Relaxed crystal structures

Sr2ReO3N (Immm), relaxed in r2SCAN:
{"group": "Immm", "cell": {"a": 3.835, "b": 3.876, "c": 12.974}, "sites": [["Sr", "4i", 0, 0, 0.351], ["Re", "2a", 0, 0, 0], ["O", "2d", 0.5, 0, 0.5], ["O", "4i", 0, 0, 0.1621], ["N", "2b", 0, 0.5, 0.5]]}

SrMoO2N (Pmma), relaxed in r2SCAN:
{"group": "Pmma", "cell": {"a": 5.616, "b": 3.95, "c": 5.649}, "sites": [["Sr", "2f", 0.25, 0.5, 0.7263], ["Mo", "2e", 0.25, 0, 0.2252], ["N", "2a", 0, 0, 0], ["O", "2c", 0, 0, 0.5], ["O", "2f", 0.25, 0.5, 0.2493]]}

SrWO2N (Pmma), relaxed in r2SCAN:
{"group": "Pmma", "cell": {"a": 5.628, "b": 3.948, "c": 5.656}, "sites": [["Sr", "2f", 0.25, 0.5, 0.7339], ["W", "2e", 0.25, 0, 0.2282], ["N", "2a", 0, 0, 0], ["O", "2c", 0, 0, 0.5], ["O", "2f", 0.25, 0.5, 0.2531]]}

SrNb3O6 (P-62m), relaxed in r2SCAN:
{"group": "P-62m", "cell": {"a": 5.101, "c": 6.271}, "sites": [["Sr", "1a", 0, 0, 0], ["Nb", "3g", 0.3439, 0, 0.5], ["O", "6i", 0.6739, 0, 0.3015]]}

Sr2Re2O3N3 (R-3m), relaxed in r2SCAN:
{"group": "R-3m", "cell": {"a": 5.567, "c": 13.654}, "sites": [["Sr", "3a", 0, 0, 0], ["Sr", "3b", 0, 0, 0.5], ["Re", "6c", 0, 0, 0.2622], ["N", "9e", 0.5, 0, 0], ["O", "9d", 0.5, 0, 0.5]]}

Sr2W2O3N3 (R-3m), relaxed in r2SCAN:
{"group": "R-3m", "cell": {"a": 5.614, "c": 13.816}, "sites": [["Sr", "3a", 0, 0, 0], ["Sr", "3b", 0, 0, 0.5], ["W", "6c", 0, 0, 0.2592], ["N", "9e", 0.5, 0, 0], ["O", "9d", 0.5, 0, 0.5]]}

Sr2TaReO6 (Fm-3m), relaxed in PBEsol:
{"group": "Fm-3m", "cell": {"a": 7.955}, "sites": [["Sr", "8c", 0.25, 0.25, 0.25], ["Ta", "4a", 0, 0, 0], ["Re", "4b", 0.5, 0.5, 0.5], ["O", "24e", 0.2496, 0, 0]]}

Sr2TaTcO6 (Fm-3m), relaxed in r2SCAN:
{"group": "Fm-3m", "cell": {"a": 7.998}, "sites": [["Sr", "8c", 0.25, 0.25, 0.25], ["Ta", "4a", 0, 0, 0], ["Tc", "4b", 0.5, 0.5, 0.5], ["O", "24e", 0.2474, 0, 0]]}

Sr2TaTcO6 (Fm-3m), relaxed in PBEsol:
{"group": "Fm-3m", "cell": {"a": 7.957}, "sites": [["Sr", "8c", 0.25, 0.25, 0.25], ["Ta", "4a", 0, 0, 0], ["Tc", "4b", 0.5, 0.5, 0.5], ["O", "24e", 0.2484, 0, 0]]}

Sr2TaReO6 (Fm-3m), relaxed in r2SCAN:
{"group": "Fm-3m", "cell": {"a": 8.01}, "sites": [["Sr", "8c", 0.25, 0.25, 0.25], ["Ta", "4a", 0, 0, 0], ["Re", "4b", 0.5, 0.5, 0.5], ["O", "24e", 0.2478, 0, 0]]}
